Relaxed structures from a DFT study of the Sc adatom on Sc/Si-terminated CrB-type ScSi(010)

They can include metastable forms and reference structures, such as a clean host or a free molecule. Learned potentials proposed many of the starting structures, and made any amorphous part.

The clean face (4 Sc and 4 Si atoms), relaxed in r2SCAN with the first 2 atoms held:
8
Lattice="3.6634 0 0 0 3.9916 0 0 0 23" pbc="T T F"
Sc 2.748 1.996 6.5
Si 0.916 0 7.076
Si 2.748 0 8.654
Sc 0.916 1.996 9.207
Sc 2.748 0 11.425
Si 0.916 1.996 11.992
Si 2.748 1.996 13.639
Sc 0.916 0 14.044

A slab (32 Sc and 32 Si atoms), relaxed in r2SCAN with the first 16 atoms held:
64
Lattice="7.3267 -7.9832 0 7.3267 7.9832 0 0 0 23" pbc="T T F"
Sc 6.411 -5.987 6.5
Sc 2.748 -1.996 6.5
Sc 6.411 -1.996 6.5
Sc 10.074 -1.996 6.5
Sc 2.748 1.996 6.5
Sc 6.411 1.996 6.5
Sc 10.074 1.996 6.5
Sc 6.411 5.987 6.5
Si 4.579 -3.992 7.076
Si 8.243 -3.992 7.076
Si 0.916 0 7.076
Si 4.579 0 7.076
Si 8.243 0 7.076
Si 11.906 0 7.076
Si 4.579 3.992 7.076
Si 8.243 3.992 7.076
Si 6.411 -3.992 8.655
Si 10.074 -3.992 8.655
Si 2.748 0 8.655
Si 6.411 0 8.655
Si 10.074 0 8.655
Si 13.738 0 8.655
Si 6.411 3.992 8.655
Si 10.074 3.992 8.655
Sc 8.243 -5.987 9.207
Sc 4.579 -1.996 9.207
Sc 8.243 -1.996 9.207
Sc 11.906 -1.996 9.207
Sc 4.579 1.996 9.207
Sc 8.243 1.996 9.207
Sc 11.906 1.996 9.207
Sc 8.243 5.987 9.207
Sc 6.411 -3.992 11.423
Sc 10.074 -3.992 11.423
Sc 2.748 0 11.423
Sc 6.411 0 11.423
Sc 10.074 0 11.423
Sc 13.738 0 11.423
Sc 6.411 3.992 11.423
Sc 10.074 3.992 11.423
Si 8.243 -5.987 11.99
Si 4.579 -1.996 11.99
Si 8.243 -1.996 11.99
Si 11.906 -1.996 11.99
Si 4.579 1.996 11.99
Si 8.243 1.996 11.99
Si 11.906 1.996 11.99
Si 8.243 5.987 11.99
Si 6.411 -5.987 13.638
Si 2.748 -1.996 13.638
Si 6.411 -1.996 13.638
Si 10.074 -1.996 13.638
Si 2.748 1.996 13.638
Si 6.411 1.996 13.638
Si 10.074 1.996 13.638
Si 6.411 5.987 13.638
Sc 4.579 -3.992 14.04
Sc 8.243 -3.992 14.04
Sc 0.916 0 14.04
Sc 4.579 0 14.04
Sc 8.243 0 14.04
Sc 11.906 0 14.04
Sc 4.579 3.992 14.04
Sc 8.243 3.992 14.04

A slab (33 Sc and 32 Si atoms), relaxed in r2SCAN with the first 16 atoms held:
65
Lattice="7.3267 -7.9832 0 7.3267 7.9832 0 0 0 23" pbc="T T F"
Sc 6.411 -5.987 6.5
Sc 2.748 -1.996 6.5
Sc 6.411 -1.996 6.5
Sc 10.074 -1.996 6.5
Sc 2.748 1.996 6.5
Sc 6.411 1.996 6.5
Sc 10.074 1.996 6.5
Sc 6.411 5.987 6.5
Si 4.579 -3.992 7.076
Si 8.243 -3.992 7.076
Si 0.916 0 7.076
Si 4.579 0 7.076
Si 8.243 0 7.076
Si 11.906 0 7.076
Si 4.579 3.992 7.076
Si 8.243 3.992 7.076
Si 6.41 -3.991 8.658
Si 10.074 -3.991 8.652
Si 2.748 0 8.652
Si 6.412 -0.001 8.658
Si 10.074 -0.003 8.653
Si 13.736 -0.001 8.658
Si 6.412 3.992 8.658
Si 10.074 3.994 8.653
Sc 8.239 -5.987 9.202
Sc 4.579 -1.995 9.213
Sc 8.243 -1.996 9.213
Sc 11.906 -1.996 9.213
Sc 4.582 1.996 9.202
Sc 8.249 1.996 9.204
Sc 11.899 1.996 9.204
Sc 8.243 5.988 9.213
Sc 6.411 -3.987 11.432
Sc 10.074 -3.984 11.416
Sc 2.747 -0.008 11.416
Sc 6.411 -0.005 11.432
Sc 10.074 0.002 11.418
Sc 13.737 -0.005 11.432
Sc 6.411 3.997 11.432
Sc 10.074 3.989 11.418
Si 8.241 -5.988 11.969
Si 4.582 -1.996 12.008
Si 8.24 -1.996 12.008
Si 11.909 -1.996 12.008
Si 4.58 1.996 11.969
Si 8.234 1.996 11.986
Si 11.914 1.996 11.986
Si 8.24 5.987 12.008
Si 6.412 -5.988 13.629
Si 2.747 -2.009 13.627
Si 6.411 -1.996 13.647
Si 10.074 -1.982 13.627
Si 2.747 1.996 13.554
Si 6.41 1.996 13.629
Si 10.074 1.996 13.627
Si 6.411 5.987 13.647
Sc 4.583 -4.003 14.053
Sc 8.297 -4.018 14.108
Sc 0.97 0.027 14.108
Sc 4.524 0.027 14.108
Sc 8.238 0.011 14.053
Sc 11.91 0.011 14.053
Sc 4.524 3.965 14.108
Sc 8.238 3.981 14.053
Sc 2.747 1.996 16.12

A slab (33 Sc and 32 Si atoms), relaxed in r2SCAN with the first 16 atoms held:
65
Lattice="7.3267 -7.9832 0 7.3267 7.9832 0 0 0 23" pbc="T T F"
Sc 6.411 -5.987 6.5
Sc 2.748 -1.996 6.5
Sc 6.411 -1.996 6.5
Sc 10.074 -1.996 6.5
Sc 2.748 1.996 6.5
Sc 6.411 1.996 6.5
Sc 10.074 1.996 6.5
Sc 6.411 5.987 6.5
Si 4.579 -3.992 7.076
Si 8.243 -3.992 7.076
Si 0.916 0 7.076
Si 4.579 0 7.076
Si 8.243 0 7.076
Si 11.906 0 7.076
Si 4.579 3.992 7.076
Si 8.243 3.992 7.076
Si 6.411 -3.991 8.652
Si 10.076 -3.991 8.658
Si 2.749 -0.001 8.658
Si 6.411 -0.003 8.653
Si 10.073 -0.001 8.658
Si 13.738 0 8.652
Si 6.411 3.994 8.653
Si 10.073 3.992 8.658
Sc 8.246 -5.987 9.202
Sc 4.58 -1.997 9.213
Sc 8.242 -1.996 9.213
Sc 11.906 -1.995 9.213
Sc 4.586 1.996 9.204
Sc 8.236 1.996 9.204
Sc 11.903 1.996 9.202
Sc 8.243 5.988 9.213
Sc 6.412 -3.984 11.416
Sc 10.075 -3.986 11.432
Sc 2.749 -0.006 11.432
Sc 6.412 0.002 11.417
Sc 10.075 -0.005 11.432
Sc 13.739 -0.008 11.416
Sc 6.412 3.99 11.417
Sc 10.075 3.997 11.432
Si 8.245 -5.988 11.969
Si 4.577 -1.996 12.008
Si 8.246 -1.996 12.008
Si 11.904 -1.995 12.008
Si 4.572 1.996 11.986
Si 8.251 1.996 11.986
Si 11.906 1.996 11.969
Si 8.246 5.988 12.008
Si 6.412 -5.987 13.553
Si 2.748 -1.996 13.648
Si 6.412 -1.982 13.627
Si 10.075 -1.996 13.648
Si 2.747 1.996 13.629
Si 6.411 1.996 13.627
Si 10.076 1.996 13.629
Si 6.412 5.974 13.627
Sc 4.636 -4.019 14.109
Sc 8.188 -4.019 14.109
Sc 0.862 0.027 14.109
Sc 4.576 0.011 14.053
Sc 8.246 0.011 14.053
Sc 11.962 0.027 14.109
Sc 4.576 3.981 14.053
Sc 8.246 3.981 14.053
Sc 6.412 -5.988 16.12

A slab (33 Sc and 32 Si atoms), relaxed in r2SCAN with the first 16 atoms held:
65
Lattice="7.3267 -7.9832 0 7.3267 7.9832 0 0 0 23" pbc="T T F"
Sc 6.411 -5.987 6.5
Sc 2.748 -1.996 6.5
Sc 6.411 -1.996 6.5
Sc 10.074 -1.996 6.5
Sc 2.748 1.996 6.5
Sc 6.411 1.996 6.5
Sc 10.074 1.996 6.5
Sc 6.411 5.987 6.5
Si 4.579 -3.992 7.076
Si 8.243 -3.992 7.076
Si 0.916 0 7.076
Si 4.579 0 7.076
Si 8.243 0 7.076
Si 11.906 0 7.076
Si 4.579 3.992 7.076
Si 8.243 3.992 7.076
Si 6.414 0 8.649
Si 13.734 0 8.649
Si 6.411 -3.992 8.652
Si 10.074 -4 8.659
Si 2.748 0 8.667
Si 10.074 0 8.655
Si 6.411 3.992 8.652
Si 10.074 4 8.659
Sc 8.242 -5.993 9.219
Sc 4.58 -1.99 9.219
Sc 8.253 -2.001 9.199
Sc 11.896 -2.001 9.199
Sc 4.58 1.99 9.219
Sc 8.253 2.001 9.199
Sc 11.896 2.001 9.199
Sc 8.242 5.993 9.219
Sc 6.411 -3.992 11.408
Sc 10.074 -4.037 11.435
Sc 6.456 0.001 11.398
Sc 10.074 0 11.42
Sc 13.693 0 11.398
Sc 6.411 3.992 11.408
Sc 10.074 4.038 11.435
Sc 2.748 0 11.462
Si 8.241 -6.005 12.017
Si 4.581 -1.978 12.015
Si 8.267 -2.022 11.97
Si 11.881 -2.022 11.97
Si 4.581 1.979 12.016
Si 8.267 2.022 11.971
Si 11.881 2.022 11.971
Si 8.24 6.005 12.016
Si 6.341 -5.955 13.595
Si 6.481 -2.028 13.595
Si 10.074 -2.03 13.632
Si 6.48 2.029 13.595
Si 10.074 2.03 13.632
Si 6.341 5.955 13.594
Si 2.748 -1.915 13.833
Si 2.748 1.915 13.836
Sc 0.724 0 14.038
Sc 4.771 0 14.038
Sc 8.274 0 14.027
Sc 11.875 0 14.027
Sc 8.252 -4.039 14.066
Sc 4.57 -3.944 14.066
Sc 4.57 3.944 14.066
Sc 8.252 4.039 14.066
Sc 2.748 -0.003 15.955
